Relaxed point defects in NiGa4N5 (P-4m2)

Each is one defect in a periodic cell, named by the atoms that it adds and removes. Nearby atoms may have rearranged, and its site needn't be the most stable one. Unless it was free, the lattice is the bulk crystal's, which may come from another functional.

One N vacancy (Ga64N79Ni16), relaxed in r2SCAN:
159
Lattice="6.3254 6.3254 0 6.3254 -6.3254 0 0 0 -22.2482" pbc="T T T"
N 6.324 -3.151 -22.239
N 6.326 3.15 -22.24
Ni 3.217 -1.574 -21.284
Ni 6.251 -1.567 -21.278
Ni 9.61 -1.571 -21.303
Ni 3.041 1.57 -21.302
Ni 6.399 1.567 -21.277
Ni 9.433 1.574 -21.284
Ni 6.397 -4.664 -21.241
Ni 6.254 4.663 -21.241
N 4.786 -4.745 -20.211
N 7.943 -1.583 -20.226
N 4.708 1.582 -20.226
N 7.865 4.745 -20.21
N 7.875 -4.757 -20.113
N 4.733 -1.581 -20.115
N 7.917 1.58 -20.115
N 4.775 4.757 -20.113
Ga 4.747 -3.181 -19.055
Ga 7.911 -3.134 -19.062
Ga 4.734 0.028 -19.063
Ga 7.917 -0.028 -19.063
Ga 4.74 3.133 -19.061
Ga 7.904 3.181 -19.055
Ga 1.565 -0.032 -19.044
Ga 11.086 0.032 -19.044
N 3.163 -3.163 -17.919
N 6.331 -3.159 -17.918
N 0 0 -17.896
N 3.154 -0.001 -17.918
N 6.325 0 -17.928
N 9.497 0.001 -17.918
N 3.163 3.163 -17.92
N 6.32 3.159 -17.918
Ga 6.332 -4.737 -16.782
Ga 3.166 -1.582 -16.788
Ga 6.321 -1.577 -16.792
Ga 9.494 -1.581 -16.789
Ga 3.157 1.581 -16.789
Ga 6.33 1.577 -16.792
Ga 9.484 1.582 -16.788
Ga 6.319 4.737 -16.782
N 4.744 -4.741 -15.656
N 4.744 -1.58 -15.653
N 7.907 -1.579 -15.659
N 4.744 1.579 -15.659
N 7.906 1.58 -15.653
N 7.907 4.741 -15.656
N 1.584 1.584 -15.648
N 4.742 4.742 -15.649
Ga 4.744 -3.162 -14.522
Ga 7.907 -3.159 -14.522
Ga 1.582 -0.002 -14.522
Ga 4.744 0.001 -14.523
Ga 7.907 -0.001 -14.523
Ga 11.069 0.002 -14.522
Ga 4.743 3.159 -14.522
Ga 7.907 3.162 -14.522
N 3.163 -3.163 -13.389
N 6.326 -3.162 -13.389
N 0 0 -13.39
N 3.163 0 -13.389
N 6.325 0 -13.39
N 9.488 0 -13.389
N 3.163 3.163 -13.388
N 6.325 3.162 -13.389
Ga 6.326 -4.744 -12.257
Ga 3.163 -1.581 -12.256
Ga 6.325 -1.581 -12.257
Ga 9.489 -1.581 -12.256
Ga 3.162 1.581 -12.256
Ga 6.326 1.581 -12.257
Ga 9.488 1.581 -12.256
Ga 6.325 4.744 -12.257
N 4.744 -4.744 -11.124
N 1.581 -1.581 -11.124
N 4.744 -1.581 -11.124
N 7.907 -1.581 -11.124
N 1.581 1.581 -11.124
N 4.744 1.581 -11.124
N 7.907 1.581 -11.124
N 4.744 4.744 -11.124
Ga 4.744 -3.163 -9.992
Ga 7.906 -3.163 -9.992
Ga 1.581 0 -9.991
Ga 4.744 0 -9.992
Ga 7.906 0 -9.992
Ga 11.069 0 -9.991
Ga 4.744 3.163 -9.992
Ga 7.907 3.163 -9.992
N 3.163 -3.163 -8.86
N 6.325 -3.163 -8.859
N 0 0 -8.858
N 3.164 0 -8.859
N 6.325 0 -8.858
N 9.487 0 -8.859
N 3.163 3.163 -8.86
N 6.326 3.163 -8.859
Ga 6.324 -4.744 -7.726
Ga 3.163 -1.582 -7.727
Ga 6.326 -1.582 -7.726
Ga 9.484 -1.582 -7.727
Ga 3.167 1.582 -7.727
Ga 6.324 1.582 -7.726
Ga 9.487 1.582 -7.727
Ga 6.327 4.744 -7.726
N 1.584 -1.582 -6.593
N 4.745 -1.581 -6.595
N 7.905 -1.582 -6.589
N 1.584 1.584 -6.6
N 4.746 1.582 -6.589
N 7.906 1.581 -6.595
N 11.067 1.582 -6.593
N 4.742 4.742 -6.6
Ga 4.743 -3.159 -5.46
Ga 7.906 -3.168 -5.459
Ga 1.588 0.007 -5.467
Ga 4.748 -0.004 -5.457
Ga 7.902 0.004 -5.457
Ga 11.062 -0.007 -5.467
Ga 4.744 3.168 -5.459
Ga 7.908 3.159 -5.46
N 0 0 -4.352
N 3.163 -3.163 -4.329
N 6.324 -3.171 -4.33
N 3.167 0.005 -4.331
N 6.325 0 -4.32
N 9.484 -0.005 -4.331
N 3.163 3.163 -4.328
N 6.327 3.171 -4.33
Ga 6.293 -4.76 -3.204
Ga 3.145 -1.578 -3.193
Ga 6.353 -1.592 -3.185
Ga 9.459 -1.585 -3.187
Ga 3.192 1.585 -3.187
Ga 6.297 1.592 -3.185
Ga 9.506 1.578 -3.193
Ga 6.357 4.761 -3.205
N 4.745 -1.592 -2.133
N 11.082 -1.55 -2.136
N 1.568 1.55 -2.136
N 7.906 1.592 -2.133
N 7.908 -1.618 -2.023
N 1.58 -1.539 -2.038
N 11.07 1.54 -2.038
N 4.743 1.618 -2.022
Ni 4.751 -3.108 -0.964
Ni 4.759 -0.074 -0.971
Ni 10.988 -0.071 -1.007
Ni 1.662 0.071 -1.007
Ni 7.892 0.074 -0.971
Ni 7.9 3.108 -0.964
Ni 7.896 -3.284 -0.946
Ni 4.754 3.285 -0.946
N 3.163 -3.163 0
N 3.174 -0.001 -0.009
N 6.326 0 0
N 9.476 0.001 -0.009
N 3.163 3.163 0
